Relaxed structures from a DFT study of these cases:
- Lu on Al's site in Al3Lu (Pm-3m)
- Al vacancy in Al3Lu (Pm-3m)
- Lu vacancy in Al3Lu (Pm-3m)
- interstitial Lu in Al3Lu (Pm-3m)
- interstitial Al in Al3Lu (Pm-3m)
- Al on Lu's site in Al3Lu (Pm-3m)

They can include metastable forms and reference structures, such as a clean host or a free molecule. Learned potentials proposed many of the starting structures, and made any amorphous part.

A periodic cell (Al162Lu53), relaxed in r2SCAN:
215
Lattice="12.482 0 12.482 0 12.482 12.482 -12.482 -12.482 0" pbc="T T T"
Al -10.47 -10.47 0
Lu -8.324 -8.324 0
Al -6.241 -6.241 0
Lu -4.158 -4.158 0
Al -2.012 -2.012 0
Al 0 -2.012 2.012
Al -2.012 0 2.012
Al 2.012 0 2.012
Al 0 2.012 2.012
Al -6.242 -8.323 2.08
Al -8.323 -6.242 2.08
Al -4.159 -6.24 2.08
Al -6.24 -4.159 2.08
Al -6.242 -10.403 4.159
Lu -8.33 -8.33 4.152
Lu -4.162 -8.32 4.162
Al -10.403 -6.242 4.159
Al -6.241 -6.241 4.156
Al -2.08 -6.24 4.159
Lu -8.32 -4.162 4.162
Lu -4.152 -4.152 4.152
Lu 0 -4.158 4.158
Al -6.24 -2.08 4.159
Al -2.07 -2.07 4.15
Al 2.07 -2.07 4.15
Lu -4.158 0 4.158
Lu 0 0 4.167
Lu 4.158 0 4.158
Al -2.07 2.07 4.15
Al 2.07 2.07 4.15
Lu 0 4.158 4.158
Al -4.159 -10.403 6.242
Al -6.241 -8.326 6.241
Al -2.08 -8.323 6.242
Al -8.326 -6.241 6.241
Al -4.156 -6.241 6.241
Al 0 -6.241 6.241
Al -10.403 -4.159 6.242
Al -6.241 -4.156 6.241
Al -2.08 -4.159 6.24
Al 2.08 -4.159 6.24
Al -8.323 -2.08 6.242
Al -4.159 -2.08 6.24
Al 0 -2.081 6.236
Al 4.159 -2.08 6.24
Al -6.241 0 6.241
Al -2.081 0 6.236
Al 2.081 0 6.236
Al 6.241 0 6.241
Al -4.159 2.08 6.24
Al 0 2.081 6.236
Al 4.159 2.08 6.24
Al -2.08 4.159 6.24
Al 2.08 4.159 6.24
Al 0 6.241 6.241
Lu -8.32 -8.32 8.32
Lu -4.152 -8.33 8.33
Lu 0 -8.324 8.324
Al -6.241 -6.241 8.326
Al -2.08 -6.242 8.323
Al 2.08 -6.242 8.323
Lu -8.33 -4.152 8.33
Lu -4.162 -4.162 8.32
Lu 0 -4.161 8.321
Al -6.242 -2.08 8.323
Al -2.081 -2.081 8.32
Al 2.081 -2.081 8.32
Al 6.242 -2.08 8.323
Lu -8.324 0 8.324
Lu -4.161 0 8.321
Lu 0 0 8.318
Lu 4.161 0 8.321
Lu 8.324 0 8.324
Al -6.242 2.08 8.323
Al -2.081 2.081 8.32
Al 2.081 2.081 8.32
Al 6.242 2.08 8.323
Lu 0 4.161 8.321
Al -2.08 6.242 8.323
Al 2.08 6.242 8.323
Lu 0 8.324 8.324
Al -2.07 -8.332 10.412
Al 2.07 -8.332 10.412
Al -4.159 -6.242 10.403
Al 0 -6.246 10.401
Al 4.159 -6.242 10.403
Al -6.242 -4.159 10.403
Al -2.081 -4.162 10.401
Al 2.081 -4.162 10.401
Al 6.242 -4.159 10.403
Al -8.332 -2.07 10.412
Al -4.162 -2.081 10.401
Al 0 -2.081 10.401
Al 4.162 -2.081 10.401
Al 8.332 -2.07 10.412
Al -6.246 0 10.401
Al -2.081 0 10.401
Al 2.081 0 10.401
Al 6.246 0 10.401
Al -8.332 2.07 10.412
Al -4.162 2.081 10.401
Al 0 2.081 10.401
Al 4.162 2.081 10.401
Al 8.332 2.07 10.412
Al -6.242 4.159 10.403
Al -2.081 4.162 10.401
Al 2.081 4.162 10.401
Al 6.242 4.159 10.403
Al -4.159 6.242 10.403
Al 0 6.246 10.401
Al 4.159 6.242 10.403
Al -2.07 8.332 10.412
Al 2.07 8.332 10.412
Al 0 -10.47 10.47
Al -10.47 0 10.47
Al 10.47 0 10.47
Al 0 10.47 10.47
Lu 0 -8.315 12.482
Al -2.081 -6.246 12.482
Al 2.081 -6.246 12.482
Lu -4.161 -4.161 12.482
Lu 0 -4.165 12.482
Lu 4.161 -4.161 12.482
Al -6.246 -2.081 12.482
Al -2.081 -2.081 12.482
Al 2.081 -2.081 12.482
Al 6.246 -2.081 12.482
Lu -8.315 0 12.482
Lu -4.165 0 12.482
Lu 0 0 12.482
Lu 4.165 0 12.482
Lu 8.315 0 12.482
Al 10.47 2.012 12.482
Al -6.246 2.081 12.482
Al -2.081 2.081 12.482
Al 2.081 2.081 12.482
Al 6.246 2.081 12.482
Lu -4.161 4.161 12.482
Lu 0 4.165 12.482
Lu 4.161 4.161 12.482
Lu 8.324 4.158 12.482
Al -2.081 6.246 12.482
Al 2.081 6.246 12.482
Al 6.241 6.241 12.482
Lu 0 8.315 12.482
Lu 4.158 8.324 12.482
Al 2.012 10.47 12.482
Al -2.07 -8.332 14.552
Al 2.07 -8.332 14.552
Al 0 -6.246 14.563
Al -2.081 -4.162 14.563
Al 2.081 -4.162 14.563
Al -8.332 -2.07 14.552
Al -4.162 -2.081 14.563
Al 0 -2.081 14.563
Al 4.162 -2.081 14.563
Al 8.332 -2.07 14.552
Al -6.246 0 14.563
Al -2.081 0 14.563
Al 2.081 0 14.563
Al 6.246 0 14.563
Al -8.332 2.07 14.552
Al -4.162 2.081 14.563
Al 0 2.081 14.563
Al 4.162 2.081 14.563
Al 8.332 2.07 14.552
Al -2.081 4.162 14.563
Al 2.081 4.162 14.563
Al 6.242 4.159 14.562
Al 0 6.246 14.563
Al 4.159 6.242 14.562
Al 8.323 6.24 14.562
Al -2.07 8.332 14.552
Al 2.07 8.332 14.552
Al 6.24 8.323 14.562
Lu 0 -4.161 16.643
Al -2.081 -2.081 16.644
Al 2.081 -2.081 16.644
Lu -4.161 0 16.643
Lu 0 0 16.647
Lu 4.161 0 16.643
Al -2.081 2.081 16.644
Al 2.081 2.081 16.644
Al 6.242 2.08 16.641
Lu 0 4.161 16.643
Lu 4.162 4.162 16.644
Lu 8.33 4.152 16.634
Al 2.08 6.242 16.641
Al 6.241 6.241 16.638
Al 10.403 6.24 16.641
Lu 4.152 8.33 16.634
Lu 8.32 8.32 16.644
Al 6.24 10.403 16.641
Al 0 -2.081 18.728
Al -2.081 0 18.728
Al 2.081 0 18.728
Al 0 2.081 18.728
Al 4.159 2.08 18.724
Al 2.08 4.159 18.724
Al 6.241 4.156 18.723
Al 4.156 6.241 18.723
Al 8.326 6.241 18.723
Al 6.241 8.326 18.723
Al 10.403 8.323 18.724
Al 8.323 10.403 18.724
Al -2.07 -2.07 20.814
Al 2.07 -2.07 20.814
Lu 0 0 20.797
Al -2.07 2.07 20.814
Al 2.07 2.07 20.814
Lu 4.152 4.152 20.812
Lu 8.32 4.162 20.802
Al 6.241 6.241 20.808
Lu 4.162 8.32 20.802
Lu 8.33 8.33 20.812

A periodic cell (Al161Lu54), relaxed in r2SCAN:
215
Lattice="12.482 0 12.482 0 12.482 12.482 -12.482 -12.482 0" pbc="T T T"
Al -10.398 -10.402 0.02
Al -6.239 -6.242 0.001
Lu -4.161 -4.161 0
Lu 0 0.007 0.007
Al -10.398 -12.462 2.08
Al -10.398 -8.342 2.08
Al -6.241 -4.161 2.08
Al -2.082 -4.158 2.08
Al -4.15 -2.075 2.08
Al 0 -2.049 2.08
Al -10.398 -10.402 4.14
Lu -8.311 -8.323 4.159
Lu -4.155 -8.32 4.163
Al -10.4 -6.247 4.159
Al -6.239 -6.242 4.159
Al -2.077 -6.239 4.161
Lu -8.321 -4.16 4.161
Lu -4.161 -4.161 4.161
Lu 0 -4.15 4.156
Al -2.082 -2.074 4.159
Al 2.082 -2.074 4.159
Lu 0 0.007 4.153
Lu 0 4.153 4.153
Al -6.239 -12.481 6.24
Al -10.4 -8.323 6.235
Al -6.239 -8.323 6.24
Al -2.077 -8.321 6.243
Al -8.32 -6.242 6.24
Al -4.158 -6.24 6.242
Al 0 -6.241 6.241
Al -10.403 -4.162 6.241
Al -6.241 -4.161 6.242
Al -2.079 -4.159 6.241
Al 2.079 -4.159 6.241
Al -8.324 -2.081 6.242
Al -4.162 -2.079 6.24
Al 0 -2.081 6.242
Al 4.162 -2.079 6.24
Al -2.082 0.001 6.235
Al 2.082 0.001 6.235
Al -4.15 2.08 6.236
Al 0 2.08 6.209
Al 4.15 2.08 6.236
Al 0 6.242 6.242
Al -2.082 -10.402 8.324
Lu -4.161 -8.321 8.321
Lu 0 -8.326 8.332
Al -6.241 -6.24 8.321
Al -2.079 -6.241 8.323
Al 2.079 -6.241 8.323
Lu -8.322 -4.161 8.321
Lu -4.16 -4.161 8.321
Lu 0 -4.161 8.321
Lu 4.16 -4.161 8.321
Al -10.403 -2.08 8.323
Al -6.241 -2.081 8.321
Al -2.079 -2.08 8.32
Al 2.079 -2.08 8.32
Al 6.241 -2.081 8.321
Lu -8.321 0 8.321
Lu -4.161 0 8.322
Lu 0 0.005 8.311
Lu 4.161 0 8.322
Lu 8.321 0 8.321
Al -6.241 2.08 8.321
Al -2.082 2.08 8.319
Al 2.082 2.08 8.319
Al 6.241 2.08 8.321
Lu -4.161 4.161 8.322
Lu 0 4.156 8.311
Lu 4.161 4.161 8.322
Al -2.079 6.241 8.32
Al 2.079 6.241 8.32
Lu 0 8.321 8.321
Al -4.15 -10.402 10.407
Al 0 -10.402 10.433
Al -2.082 -8.323 10.408
Al 2.082 -8.323 10.408
Al -4.162 -6.242 10.403
Al 0 -6.24 10.401
Al 4.162 -6.242 10.403
Al -6.241 -4.161 10.401
Al -2.079 -4.162 10.402
Al 2.079 -4.162 10.402
Al 6.241 -4.161 10.401
Al -8.32 -2.079 10.403
Al -4.158 -2.081 10.401
Al 0 -2.08 10.402
Al 4.158 -2.081 10.401
Al 8.32 -2.079 10.403
Al -10.4 0.001 10.408
Al -6.239 0.001 10.403
Al -2.077 0 10.399
Al 2.077 0 10.399
Al 6.239 0.001 10.403
Al 10.4 0.001 10.408
Al -4.154 2.08 10.401
Al 0 2.08 10.398
Al 4.154 2.08 10.401
Al -6.239 4.159 10.403
Al -2.077 4.161 10.399
Al 2.077 4.161 10.399
Al 6.239 4.159 10.403
Al -4.158 6.242 10.401
Al 0 6.241 10.402
Al 4.158 6.242 10.401
Al -2.079 8.323 10.402
Al 2.079 8.323 10.402
Al 0 10.401 10.401
Lu 0 -8.329 12.489
Al -2.082 -6.247 12.483
Al 2.082 -6.247 12.483
Lu -4.161 -4.16 12.482
Lu 0 -4.171 12.487
Lu 4.161 -4.16 12.482
Al -10.4 -2.074 12.483
Al -6.239 -2.079 12.483
Al -2.077 -2.083 12.482
Al 2.077 -2.083 12.482
Al 6.239 -2.079 12.483
Al 10.4 -2.074 12.483
Lu -8.311 0.002 12.484
Lu -4.155 -0.002 12.48
Lu 0 -0.001 12.481
Lu 4.155 -0.002 12.48
Lu 8.311 0.002 12.484
Al -6.23 2.08 12.483
Al -2.078 2.08 12.482
Al 2.078 2.08 12.482
Al 6.23 2.08 12.483
Al 10.398 2.08 12.502
Lu -8.311 4.159 12.484
Lu -4.155 4.163 12.48
Lu 0 4.161 12.481
Lu 4.155 4.163 12.48
Lu 8.311 4.159 12.484
Al -2.077 6.243 12.482
Al 2.077 6.243 12.482
Al 6.239 6.24 12.483
Lu 0 8.332 12.487
Lu 4.161 8.321 12.482
Al 0 -6.273 14.562
Al -4.15 -6.246 14.562
Al 4.15 -6.246 14.562
Al -2.082 -4.163 14.562
Al 2.082 -4.163 14.562
Al -4.154 -2.081 14.562
Al 0 -2.085 14.562
Al 4.154 -2.081 14.562
Al -6.23 0.001 14.562
Al -2.078 0 14.562
Al 2.078 0 14.562
Al 6.23 0.001 14.562
Al 10.398 0.02 14.562
Al -8.278 2.08 14.562
Al -4.155 2.08 14.562
Al 0 2.08 14.562
Al 4.155 2.08 14.562
Al 8.278 2.08 14.562
Al 10.398 4.14 14.562
Al -6.23 4.159 14.562
Al -2.078 4.161 14.562
Al 2.078 4.161 14.562
Al 6.23 4.159 14.562
Al -4.154 6.242 14.562
Al 0 6.245 14.562
Al 4.154 6.242 14.562
Al 2.082 8.324 14.562
Al 6.241 8.321 14.562
Al 4.15 10.407 14.562
Lu 0 -4.171 16.638
Al -6.239 -2.079 16.641
Al -2.077 -2.083 16.643
Al 2.077 -2.083 16.643
Al 6.239 -2.079 16.641
Lu -8.311 0.002 16.641
Lu -4.155 -0.002 16.645
Lu 0 -0.001 16.643
Lu 4.155 -0.002 16.645
Lu 8.311 0.002 16.641
Al -6.23 2.08 16.641
Al -2.078 2.08 16.643
Al 2.078 2.08 16.643
Al 6.23 2.08 16.641
Al 10.398 2.08 16.622
Lu 0 4.161 16.643
Lu 4.155 4.163 16.645
Lu 8.311 4.159 16.641
Al 2.077 6.243 16.643
Al 6.239 6.24 16.641
Al 10.4 6.235 16.641
Lu 4.161 8.321 16.643
Lu 8.321 8.322 16.643
Al 0 -2.08 18.723
Al -2.077 0 18.725
Al 2.077 0 18.725
Al 6.239 0.001 18.722
Al -4.154 2.08 18.724
Al 0 2.08 18.727
Al 4.154 2.08 18.724
Al 2.077 4.161 18.725
Al 6.239 4.159 18.722
Al 10.4 4.159 18.717
Al 4.158 6.242 18.724
Al 8.32 6.24 18.722
Al 6.241 8.321 18.724
Al 10.403 8.32 18.723
Al 8.324 10.401 18.724
Lu 0 0.005 20.814
Al 2.082 2.08 20.806
Lu 4.161 4.161 20.803
Al 6.241 6.242 20.803
Lu 8.322 8.321 20.803
Al 10.403 10.402 20.805
Al 4.15 2.08 22.889

A periodic cell (Al161Lu55), relaxed in r2SCAN:
216
Lattice="12.482 0 12.482 0 12.482 12.482 -12.482 -12.482 0" pbc="T T T"
Al -6.24 -6.24 -0.001
Al -8.355 -10.402 2.08
Al -6.24 -8.322 2.08
Al -6.241 -4.161 2.08
Al -4.163 -2.089 2.08
Al -2.084 -0.064 2.08
Lu 0 2.08 2.08
Al -6.24 -10.402 4.16
Lu -8.314 -8.316 4.166
Lu -4.162 -8.321 4.161
Al -10.385 -6.221 4.165
Al -6.24 -6.24 4.161
Lu -8.317 -4.154 4.163
Lu -4.165 -4.168 4.163
Al -6.242 -2.081 4.161
Al -2.097 -2.1 4.165
Lu 0 -0.075 4.236
Lu -4.168 -0.005 4.166
Al -2.084 2.08 4.225
Al 2.084 2.08 4.225
Lu 0 4.236 4.236
Al -6.24 -8.321 6.242
Al -8.314 -6.238 6.244
Al -4.161 -6.241 6.241
Al -6.241 -4.161 6.243
Al -2.082 -4.17 6.243
Al -8.321 -2.08 6.241
Al -4.168 -2.084 6.244
Al -6.242 -0.001 6.242
Al 6.242 -0.001 6.242
Al -4.163 2.08 6.249
Al 0 2.08 6.246
Al 4.163 2.08 6.249
Al 0 -2.105 6.265
Al -2.097 -0.004 6.261
Al 2.097 -0.004 6.261
Al -2.097 4.165 6.261
Al 2.097 4.165 6.261
Al 0 6.265 6.265
Lu -4.165 -8.319 8.315
Al -6.241 -6.239 8.321
Al -2.082 -6.239 8.312
Lu -8.32 -4.161 8.321
Lu -4.162 -4.161 8.321
Lu 0 -4.161 8.321
Lu 4.162 -4.161 8.321
Al -6.241 -2.082 8.321
Al -2.082 -2.082 8.33
Al 2.082 -2.082 8.33
Al 6.241 -2.082 8.321
Lu -8.317 -0.002 8.315
Lu -4.165 -0.002 8.328
Lu 0 0.002 8.322
Lu 4.165 -0.002 8.328
Al -6.241 2.08 8.321
Al -2.087 2.08 8.333
Al 2.087 2.08 8.333
Al 6.241 2.08 8.321
Lu -4.165 4.163 8.328
Lu 0 4.158 8.322
Lu 4.165 4.163 8.328
Al -2.082 6.243 8.33
Al 2.082 6.243 8.33
Lu 0 8.321 8.321
Al -4.163 -10.402 10.393
Al -2.097 -8.317 10.382
Al -4.168 -6.238 10.398
Al 0 -6.217 10.377
Al -6.241 -4.161 10.4
Al -2.082 -4.152 10.4
Al 2.082 -4.152 10.4
Al 6.241 -4.161 10.4
Al -8.314 -2.084 10.398
Al -4.161 -2.08 10.402
Al 0 -2.078 10.404
Al 4.161 -2.08 10.402
Al 8.314 -2.084 10.398
Al -10.385 -0.004 10.382
Al -6.24 -0.001 10.401
Al -2.08 0 10.405
Al 2.08 0 10.405
Al 6.24 -0.001 10.401
Al -4.16 2.08 10.405
Al 0 2.08 10.405
Al 4.16 2.08 10.405
Al -6.24 4.161 10.401
Al -2.08 4.161 10.405
Al 2.08 4.161 10.405
Al 6.24 4.161 10.401
Al -4.161 6.241 10.402
Al 0 6.238 10.404
Al 4.161 6.241 10.402
Al -2.082 8.312 10.4
Al 2.082 8.312 10.4
Al 0 10.377 10.377
Al -2.084 -10.402 12.418
Lu 0 -8.246 12.407
Lu 0 12.407 12.407
Lu -4.168 -8.316 12.477
Al -2.097 -6.221 12.478
Al 2.097 -6.221 12.478
Lu -4.165 -4.154 12.48
Lu 0 -4.16 12.484
Lu 4.165 -4.154 12.48
Al -6.24 -2.081 12.481
Al -2.08 -2.077 12.482
Al 2.08 -2.077 12.482
Al 6.24 -2.081 12.481
Lu -8.314 -0.005 12.477
Lu -4.162 0 12.482
Lu 0 0.001 12.483
Lu 4.162 0 12.482
Lu 8.314 -0.005 12.477
Al -6.24 2.08 12.483
Al -2.08 2.08 12.485
Al 2.08 2.08 12.485
Al 6.24 2.08 12.483
Lu -4.162 4.161 12.482
Lu 0 4.16 12.483
Lu 4.162 4.161 12.482
Al -2.08 6.238 12.482
Al 2.08 6.238 12.482
Al 6.24 6.242 12.481
Lu -4.165 8.315 12.48
Lu 0 8.32 12.484
Lu 4.165 8.315 12.48
Al -2.097 10.382 12.478
Al 2.097 10.382 12.478
Al -2.084 -8.257 14.562
Al 2.084 -8.257 14.562
Al -4.163 -6.233 14.562
Al 0 -6.236 14.562
Al 4.163 -6.233 14.562
Al -2.087 -4.149 14.562
Al 2.087 -4.149 14.562
Al -4.16 -2.077 14.562
Al 0 -2.077 14.562
Al 4.16 -2.077 14.562
Al -6.24 0.001 14.562
Al -2.08 0.003 14.562
Al 2.08 0.003 14.562
Al 6.24 0.001 14.562
Al -4.159 2.08 14.562
Al 0 2.08 14.562
Al 4.159 2.08 14.562
Al 8.355 2.08 14.562
Al -2.08 4.158 14.562
Al 2.08 4.158 14.562
Al 6.24 4.16 14.562
Al -4.16 6.238 14.562
Al 0 6.238 14.562
Al 4.16 6.238 14.562
Al -2.087 8.31 14.562
Al 2.087 8.31 14.562
Al 6.241 8.321 14.562
Al 0 10.397 14.562
Al 4.163 10.393 14.562
Al 2.084 12.418 14.562
Lu 0 -4.16 16.64
Al -2.08 -2.077 16.643
Al 2.08 -2.077 16.643
Lu -4.162 0 16.643
Lu 0 0.001 16.642
Lu 4.162 0 16.643
Al -2.08 2.08 16.64
Al 2.08 2.08 16.64
Al 6.24 2.08 16.642
Lu 0 4.16 16.642
Lu 4.162 4.161 16.643
Lu 8.314 4.166 16.648
Al -2.08 6.238 16.643
Al 2.08 6.238 16.643
Al 6.24 6.242 16.643
Al 10.385 6.261 16.647
Lu 0 8.32 16.64
Lu 4.165 8.315 16.645
Lu 8.317 8.328 16.645
Al 2.097 10.382 16.647
Al 6.242 10.401 16.643
Lu 4.168 12.477 16.648
Al -2.082 -4.152 18.725
Al 2.082 -4.152 18.725
Al 0 -2.078 18.72
Al -2.08 0 18.72
Al 2.08 0 18.72
Al -4.16 2.08 18.72
Al 0 2.08 18.72
Al 4.16 2.08 18.72
Al -2.08 4.161 18.72
Al 2.08 4.161 18.72
Al 6.24 4.161 18.724
Al 0 6.238 18.72
Al 4.161 6.241 18.723
Al 8.314 6.244 18.726
Al 2.082 8.312 18.725
Al 6.241 8.321 18.725
Al 4.168 10.398 18.726
Al 8.321 10.402 18.723
Al -2.082 -2.082 20.794
Al 2.082 -2.082 20.794
Lu 0 0.002 20.802
Al -2.087 2.08 20.792
Al 2.087 2.08 20.792
Lu 0 4.158 20.802
Lu 4.165 4.163 20.797
Al 2.082 6.243 20.794
Al 6.241 6.243 20.803
Lu 8.32 8.321 20.803
Lu 8.317 12.48 20.797
Al 0 2.08 22.879
Al 4.163 2.08 22.876
Al 2.097 4.165 22.864
Al 4.168 6.244 22.88
Al 10.385 12.478 22.864
Al 2.084 2.08 24.9
Lu 4.168 4.166 24.959

A periodic cell (Al163Lu53), relaxed in r2SCAN:
216
Lattice="12.482 0 12.482 0 12.482 12.482 -12.482 -12.482 0" pbc="T T T"
Al -10.453 -10.453 0
Lu -8.325 -8.325 0
Al -6.241 -6.241 0
Lu -4.157 -4.157 0
Al -2.029 -2.029 0
Al 0 0 0
Al 0 -2.029 2.029
Al -2.029 0 2.029
Al 2.029 0 2.029
Al 0 2.029 2.029
Al -6.241 -8.322 2.079
Al -8.322 -6.241 2.079
Al -4.16 -6.241 2.079
Al -6.241 -4.16 2.079
Al -6.241 -10.403 4.16
Lu -8.329 -8.329 4.153
Lu -4.161 -8.321 4.161
Al -10.403 -6.241 4.16
Al -6.241 -6.241 4.156
Al -2.079 -6.241 4.16
Lu -8.321 -4.161 4.161
Lu -4.153 -4.153 4.153
Lu 0 -4.157 4.157
Al -6.241 -2.079 4.16
Al -2.072 -2.072 4.155
Al 2.072 -2.072 4.155
Lu -4.157 0 4.157
Lu 0 0 4.184
Lu 4.157 0 4.157
Al -2.072 2.072 4.155
Al 2.072 2.072 4.155
Lu 0 4.157 4.157
Al -4.16 -10.403 6.241
Al -6.241 -8.326 6.241
Al -2.079 -8.322 6.241
Al -8.326 -6.241 6.241
Al -4.156 -6.241 6.241
Al 0 -6.241 6.241
Al -10.403 -4.16 6.241
Al -6.241 -4.156 6.241
Al -2.079 -4.16 6.241
Al 2.079 -4.16 6.241
Al -8.322 -2.079 6.241
Al -4.16 -2.079 6.241
Al 0 -2.084 6.239
Al 4.16 -2.079 6.241
Al -6.241 0 6.241
Al -2.084 0 6.239
Al 2.084 0 6.239
Al 6.241 0 6.241
Al -4.16 2.079 6.241
Al 0 2.084 6.239
Al 4.16 2.079 6.241
Al -2.079 4.16 6.241
Al 2.079 4.16 6.241
Al 0 6.241 6.241
Lu -4.153 -8.329 8.329
Lu 0 -8.325 8.325
Al -6.241 -6.241 8.326
Al -2.079 -6.241 8.322
Al 2.079 -6.241 8.322
Lu -8.329 -4.153 8.329
Lu -4.161 -4.161 8.321
Lu 0 -4.16 8.322
Lu 4.161 -4.161 8.321
Al -6.241 -2.079 8.322
Al -2.081 -2.081 8.321
Al 2.081 -2.081 8.321
Al 6.241 -2.079 8.322
Lu -8.325 0 8.325
Lu -4.16 0 8.322
Lu 0 0 8.315
Lu 4.16 0 8.322
Lu 8.325 0 8.325
Al -6.241 2.079 8.322
Al -2.081 2.081 8.321
Al 2.081 2.081 8.321
Al 6.241 2.079 8.322
Lu -4.161 4.161 8.321
Lu 0 4.16 8.322
Lu 4.161 4.161 8.321
Al -2.079 6.241 8.322
Al 2.079 6.241 8.322
Lu 0 8.325 8.325
Al -2.072 -8.327 10.41
Al 2.072 -8.327 10.41
Al -4.16 -6.241 10.403
Al 0 -6.243 10.398
Al 4.16 -6.241 10.403
Al -6.241 -4.16 10.403
Al -2.081 -4.161 10.401
Al 2.081 -4.161 10.401
Al 6.241 -4.16 10.403
Al -8.327 -2.072 10.41
Al -4.161 -2.081 10.401
Al 0 -2.08 10.402
Al 4.161 -2.081 10.401
Al 8.327 -2.072 10.41
Al -6.243 0 10.398
Al -2.08 0 10.402
Al 2.08 0 10.402
Al 6.243 0 10.398
Al -8.327 2.072 10.41
Al -4.161 2.081 10.401
Al 0 2.08 10.402
Al 4.161 2.081 10.401
Al 8.327 2.072 10.41
Al -6.241 4.16 10.403
Al -2.081 4.161 10.401
Al 2.081 4.161 10.401
Al 6.241 4.16 10.403
Al -4.16 6.241 10.403
Al 0 6.243 10.398
Al 4.16 6.241 10.403
Al -2.072 8.327 10.41
Al 2.072 8.327 10.41
Al 0 -10.453 10.453
Al -10.453 0 10.453
Al 10.453 0 10.453
Al 0 10.453 10.453
Lu 0 -8.298 12.482
Al -2.084 -6.243 12.482
Al 2.084 -6.243 12.482
Lu -4.16 -4.16 12.482
Lu 0 -4.167 12.482
Lu 4.16 -4.16 12.482
Al -6.243 -2.084 12.482
Al -2.08 -2.08 12.482
Al 2.08 -2.08 12.482
Al 6.243 -2.084 12.482
Lu -8.298 0 12.482
Lu -4.167 0 12.482
Lu 0 0 12.482
Lu 4.167 0 12.482
Lu 8.298 0 12.482
Al 10.453 2.029 12.482
Al -6.243 2.084 12.482
Al -2.08 2.08 12.482
Al 2.08 2.08 12.482
Al 6.243 2.084 12.482
Lu -4.16 4.16 12.482
Lu 0 4.167 12.482
Lu 4.16 4.16 12.482
Lu 8.325 4.157 12.482
Al -2.084 6.243 12.482
Al 2.084 6.243 12.482
Al 6.241 6.241 12.482
Lu 0 8.298 12.482
Lu 4.157 8.325 12.482
Al 2.029 10.453 12.482
Al -2.072 -8.327 14.554
Al 2.072 -8.327 14.554
Al 0 -6.243 14.566
Al -2.081 -4.161 14.563
Al 2.081 -4.161 14.563
Al -8.327 -2.072 14.554
Al -4.161 -2.081 14.563
Al 0 -2.08 14.562
Al 4.161 -2.081 14.563
Al 8.327 -2.072 14.554
Al -6.243 0 14.566
Al -2.08 0 14.562
Al 2.08 0 14.562
Al 6.243 0 14.566
Al -8.327 2.072 14.554
Al -4.161 2.081 14.563
Al 0 2.08 14.562
Al 4.161 2.081 14.563
Al 8.327 2.072 14.554
Al -2.081 4.161 14.563
Al 2.081 4.161 14.563
Al 6.241 4.16 14.561
Al 0 6.243 14.566
Al 4.16 6.241 14.561
Al 8.322 6.241 14.561
Al -2.072 8.327 14.554
Al 2.072 8.327 14.554
Al 6.241 8.322 14.561
Lu 0 -4.16 16.642
Al -2.081 -2.081 16.643
Al 2.081 -2.081 16.643
Lu -4.16 0 16.642
Lu 0 0 16.649
Lu 4.16 0 16.642
Al -2.081 2.081 16.643
Al 2.081 2.081 16.643
Al 6.241 2.079 16.642
Lu 0 4.16 16.642
Lu 4.161 4.161 16.643
Lu 8.329 4.153 16.635
Al 2.079 6.241 16.642
Al 6.241 6.241 16.638
Al 10.403 6.241 16.642
Lu 4.153 8.329 16.635
Lu 8.321 8.321 16.643
Al 6.241 10.403 16.642
Al 0 -2.084 18.725
Al -2.084 0 18.725
Al 2.084 0 18.725
Al 0 2.084 18.725
Al 4.16 2.079 18.723
Al 2.079 4.16 18.723
Al 6.241 4.156 18.723
Al 4.156 6.241 18.723
Al 8.326 6.241 18.723
Al 6.241 8.326 18.723
Al 10.403 8.322 18.723
Al 8.322 10.403 18.723
Al -2.072 -2.072 20.809
Al 2.072 -2.072 20.809
Lu 0 0 20.781
Al -2.072 2.072 20.809
Al 2.072 2.072 20.809
Lu 4.153 4.153 20.811
Al 6.241 6.241 20.808
Lu 8.329 8.329 20.811
